Relaxed structures: Ag3AlGa2O6

A uniaxial stress strained Ag3AlGa2O6 along [001]. Positive strain is tensile. Indices refer to the conventional cell of the ordered crystal (C2/m). The atoms and the rest of the lattice relaxed, so that the only stress is the imposed one.

Ag3AlGa2O6 (C2/m), relaxed in MS1 (VASP):
{"group": "C2/m", "cell": {"a": 5.148, "b": 8.89, "c": 6.413, "beta": 105.5}, "sites": [["Ag", "2a", 0, 0, 0], ["Ag", "4g", 0, 0.3346, 0], ["Al", "2d", 0, 0.5, 0.5], ["Ga", "4h", 0, 0.1667, 0.5], ["O", "4i", 0.1246, 0, 0.3402], ["O", "8j", 0.1079, 0.3387, 0.3401]]}

Ag3AlGa2O6 (C2/m), -1% uniaxial strain along [001], relaxed in r2SCAN (our DFT code):
{"group": "C2/m", "cell": {"a": 5.112, "b": 8.853, "c": 6.348, "beta": 103.99}, "sites": [["Ag", "2a", 0, 0, 0], ["Ag", "4g", 0, 0.3343, 0], ["Al", "2d", 0, 0.5, 0.5], ["Ga", "4h", 0, 0.1667, 0.5], ["O", "4i", 0.1288, 0, 0.3403], ["O", "8j", 0.1134, 0.3383, 0.3404]]}

Ag3AlGa2O6 (C2/m), -1% uniaxial strain along [001], relaxed in PBEsol (our DFT code):
{"group": "C2/m", "cell": {"a": 5.115, "b": 8.859, "c": 6.315, "beta": 104.21}, "sites": [["Ag", "2a", 0, 0, 0], ["Ag", "4g", 0, 0.3344, 0], ["Al", "2d", 0, 0.5, 0.5], ["Ga", "4h", 0, 0.1667, 0.5], ["O", "4i", 0.128, 0, 0.3389], ["O", "8j", 0.1124, 0.3384, 0.339]]}

Ag3AlGa2O6 (C2/m), -1% uniaxial strain along [001], relaxed in MS1 (VASP):
{"group": "C2/m", "cell": {"a": 5.152, "b": 8.901, "c": 6.349, "beta": 104.39}, "sites": [["Ag", "2a", 0, 0, 0], ["Ag", "4g", 0, 0.3346, 0], ["Al", "2d", 0, 0.5, 0.5], ["Ga", "4h", 0, 0.1666, 0.5], ["O", "4i", 0.1285, 0, 0.3402], ["O", "8j", 0.1118, 0.3387, 0.3403]]}

Ag3AlGa2O6 (C2/m), +1% uniaxial strain along [001], relaxed in r2SCAN (our DFT code):
{"group": "C2/m", "cell": {"a": 5.106, "b": 8.844, "c": 6.476, "beta": 106.77}, "sites": [["Ag", "2a", 0, 0, 0], ["Ag", "4g", 0, 0.3343, 0], ["Al", "2d", 0, 0.5, 0.5], ["Ga", "4h", 0, 0.1667, 0.5], ["O", "4i", 0.1189, 0, 0.3404], ["O", "8j", 0.1033, 0.3383, 0.3402]]}

Ag3AlGa2O6 (C2/m), +1% uniaxial strain along [001], relaxed in PBEsol (our DFT code):
{"group": "C2/m", "cell": {"a": 5.108, "b": 8.846, "c": 6.443, "beta": 106.75}, "sites": [["Ag", "2a", 0, 0, 0], ["Ag", "4g", 0, 0.3344, 0], ["Al", "2d", 0, 0.5, 0.5], ["Ga", "4h", 0, 0.1667, 0.5], ["O", "4i", 0.119, 0, 0.3389], ["O", "8j", 0.1031, 0.3384, 0.3387]]}

Ag3AlGa2O6 (C2/m), +1% uniaxial strain along [001], relaxed in MS1 (VASP):
{"group": "C2/m", "cell": {"a": 5.141, "b": 8.884, "c": 6.477, "beta": 106.58}, "sites": [["Ag", "2a", 0, 0, 0], ["Ag", "4g", 0, 0.3346, 0], ["Al", "2d", 0, 0.5, 0.5], ["Ga", "4h", 0, 0.1668, 0.5], ["O", "4i", 0.1209, 0, 0.34], ["O", "8j", 0.1041, 0.3387, 0.34]]}

Ag3AlGa2O6 (C2/m), +2% uniaxial strain along [001], relaxed in r2SCAN (our DFT code):
{"group": "C2/m", "cell": {"a": 5.103, "b": 8.839, "c": 6.541, "beta": 108.05}, "sites": [["Ag", "2a", 0, 0, 0], ["Ag", "4g", 0, 0.3343, 0], ["Al", "2d", 0, 0.5, 0.5], ["Ga", "4h", 0, 0.1667, 0.5], ["O", "4i", 0.1142, 0, 0.3402], ["O", "8j", 0.0985, 0.3383, 0.3399]]}

Ag3AlGa2O6 (C2/m), +2% uniaxial strain along [001], relaxed in PBEsol (our DFT code):
{"group": "C2/m", "cell": {"a": 5.104, "b": 8.84, "c": 6.507, "beta": 107.96}, "sites": [["Ag", "2a", 0, 0, 0], ["Ag", "4g", 0, 0.3344, 0], ["Al", "2d", 0, 0.5, 0.5], ["Ga", "4h", 0, 0.1667, 0.5], ["O", "4i", 0.1147, 0, 0.3386], ["O", "8j", 0.0987, 0.3384, 0.3384]]}

Ag3AlGa2O6 (C2/m), +2% uniaxial strain along [001], relaxed in MS1 (VASP):
{"group": "C2/m", "cell": {"a": 5.128, "b": 8.882, "c": 6.542, "beta": 107.73}, "sites": [["Ag", "2a", 0, 0, 0], ["Ag", "4g", 0, 0.3347, 0], ["Al", "2d", 0, 0.5, 0.5], ["Ga", "4h", 0, 0.1667, 0.5], ["O", "4i", 0.1168, 0, 0.3398], ["O", "8j", 0.0998, 0.3388, 0.3397]]}

Ag3AlGa2O6 (C2/m), +2% uniaxial strain along [001], other dimensions held, relaxed in r2SCAN (our DFT code):
{"group": "C2/m", "cell": {"a": 5.117, "b": 8.849, "c": 6.54, "beta": 105.71}, "sites": [["Ag", "2a", 0, 0, 0], ["Ag", "4g", 0, 0.3344, 0], ["Al", "2d", 0, 0.5, 0.5], ["Ga", "4h", 0, 0.1667, 0.5], ["O", "4i", 0.1219, 0, 0.3405], ["O", "8j", 0.1065, 0.3383, 0.3404]]}

Ag3AlGa2O6 (C2/m), +2% uniaxial strain along [001], other dimensions held, relaxed in PBEsol (our DFT code):
{"group": "C2/m", "cell": {"a": 5.119, "b": 8.852, "c": 6.506, "beta": 105.79}, "sites": [["Ag", "2a", 0, 0, 0], ["Ag", "4g", 0, 0.3345, 0], ["Al", "2d", 0, 0.5, 0.5], ["Ga", "4h", 0, 0.1667, 0.5], ["O", "4i", 0.1216, 0, 0.3389], ["O", "8j", 0.106, 0.3384, 0.3388]]}

Ag3AlGa2O6 (C2/m), +2% uniaxial strain along [001], other dimensions held, relaxed in MS1 (VASP):
{"group": "C2/m", "cell": {"a": 5.156, "b": 8.89, "c": 6.541, "beta": 105.78}, "sites": [["Ag", "2a", 0, 0, 0], ["Ag", "4g", 0, 0.3347, 0], ["Al", "2d", 0, 0.5, 0.5], ["Ga", "4h", 0, 0.1667, 0.5], ["O", "4i", 0.1231, 0, 0.3402], ["O", "8j", 0.1064, 0.3388, 0.3403]]}
